Relaxed structures from a DFT study of the etch step (*Si)GeH3 + HF(g) → *SiH + GeH3F(g) (HF breaking the last Ge-Si back bond) on Si(111), with one H on each top Si atom

They can include metastable forms and reference structures, such as a clean host or a free molecule. Learned potentials proposed many of the starting structures, and made any amorphous part.

A slab (FGeH21Si54), relaxed in r2SCAN+rVV10 with the first 27 atoms held:
77
Lattice="11.531 0 0 -5.7655 9.9861 0 0 0 27.5" pbc="T T F"
H 1.922 1.11 6
H 5.765 1.11 6
H 9.609 1.11 6
H 0 4.438 6
H 3.844 4.438 6
H 7.687 4.438 6
H -1.922 7.767 6
H 1.922 7.767 6
H 5.766 7.767 6
Si 1.922 1.11 7.496
Si 5.765 1.11 7.496
Si 9.609 1.11 7.496
Si 0 4.438 7.496
Si 3.844 4.438 7.496
Si 7.687 4.438 7.496
Si -1.922 7.767 7.496
Si 1.922 7.767 7.496
Si 5.766 7.767 7.496
Si 0 0 8.28
Si 3.844 0 8.28
Si 7.687 0 8.28
Si -1.922 3.329 8.28
Si 1.922 3.329 8.28
Si 5.766 3.329 8.28
Si -3.844 6.657 8.28
Si 0 6.657 8.28
Si 3.844 6.657 8.28
Si 0 0.001 10.63
Si 3.841 0.001 10.629
Si -1.92 3.33 10.63
Si 1.922 3.329 10.63
Si 5.764 3.332 10.629
Si -3.841 6.66 10.63
Si 0.002 6.659 10.629
Si 3.844 6.659 10.63
Si 1.921 9.985 10.627
Si 0.002 2.221 11.418
Si 3.842 2.22 11.417
Si 7.687 2.217 11.408
Si -1.919 5.549 11.417
Si 1.923 5.549 11.42
Si 5.769 5.55 11.417
Si -3.844 8.878 11.423
Si -0.001 8.878 11.414
Si 3.844 8.878 11.414
Si 0.002 2.22 13.771
Si 3.842 2.225 13.771
Si 7.686 2.204 13.756
Si -1.912 5.556 13.772
Si 1.927 5.55 13.774
Si 5.756 5.557 13.771
Si -3.845 8.877 13.777
Si -0.002 8.876 13.764
Si 3.842 8.877 13.764
Si 1.924 1.111 14.538
Si 5.762 1.108 14.532
Si 9.612 1.108 14.53
Si 0.005 4.437 14.537
Si 7.689 4.43 14.489
Si -1.921 7.773 14.544
Si 1.921 7.771 14.533
Si 5.761 7.776 14.542
Si 3.844 4.439 14.55
H 1.92 1.11 16.033
H 5.773 1.108 16.027
H 9.601 1.111 16.026
H 0 4.439 16.033
H 7.71 4.359 15.995
H -1.905 7.775 16.037
H 1.917 7.779 16.028
H 5.739 7.787 16.033
Ge 3.901 4.458 16.93
H 7.564 5.661 16.986
H 5.291 4.05 17.41
H 2.886 3.474 17.504
H 3.595 5.855 17.458
F 7.528 6.435 17.502

A slab (FGeH21Si54), relaxed in r2SCAN+rVV10 with the first 27 atoms held:
77
Lattice="11.531 0 0 -5.7655 9.9861 0 0 0 27.5" pbc="T T F"
H 1.922 1.11 6
H 5.765 1.11 6
H 9.609 1.11 6
H 0 4.438 6
H 3.844 4.438 6
H 7.687 4.438 6
H -1.922 7.767 6
H 1.922 7.767 6
H 5.766 7.767 6
Si 1.922 1.11 7.496
Si 5.765 1.11 7.496
Si 9.609 1.11 7.496
Si 0 4.438 7.496
Si 3.844 4.438 7.496
Si 7.687 4.438 7.496
Si -1.922 7.767 7.496
Si 1.922 7.767 7.496
Si 5.766 7.767 7.496
Si 0 0 8.28
Si 3.844 0 8.28
Si 7.687 0 8.28
Si -1.922 3.329 8.28
Si 1.922 3.329 8.28
Si 5.766 3.329 8.28
Si -3.844 6.657 8.28
Si 0 6.657 8.28
Si 3.844 6.657 8.28
Si 0.001 -0.001 10.63
Si -1.919 3.331 10.625
Si 1.923 3.328 10.63
Si 5.764 3.329 10.63
Si -3.844 6.659 10.629
Si 0.001 6.656 10.629
Si 3.844 6.657 10.63
Si -1.922 9.983 10.63
Si 1.923 9.985 10.63
Si 0 2.219 11.413
Si 3.844 2.215 11.418
Si 7.691 2.221 11.406
Si -1.922 5.549 11.414
Si 1.923 5.547 11.42
Si 5.767 5.548 11.418
Si -3.843 8.876 11.421
Si 0.001 8.875 11.417
Si 3.845 8.875 11.418
Si 0.001 2.221 13.762
Si 3.834 2.222 13.772
Si 7.703 2.228 13.753
Si 1.925 5.544 13.773
Si 5.763 5.546 13.77
Si -1.92 5.552 13.763
Si -3.843 8.877 13.774
Si -0.001 8.864 13.77
Si 3.846 8.875 13.77
Si 1.913 1.109 14.54
Si 5.779 1.112 14.485
Si 9.614 1.109 14.528
Si -0.003 4.438 14.53
Si 3.846 4.437 14.549
Si 7.69 4.442 14.529
Si -1.925 7.764 14.543
Si 1.926 7.764 14.536
Si 5.767 7.766 14.535
H 1.889 1.124 16.031
H 5.857 1.128 15.991
H 9.604 1.117 16.023
H -0.015 4.436 16.025
H 7.695 4.433 16.024
H -1.919 7.75 16.035
H 1.922 7.768 16.032
H 5.769 7.771 16.03
Ge 3.857 4.381 16.927
H 4.652 0.606 16.962
H 4.947 3.429 17.413
F 3.956 0.257 17.473
H 2.513 3.892 17.453
H 4.14 5.768 17.497
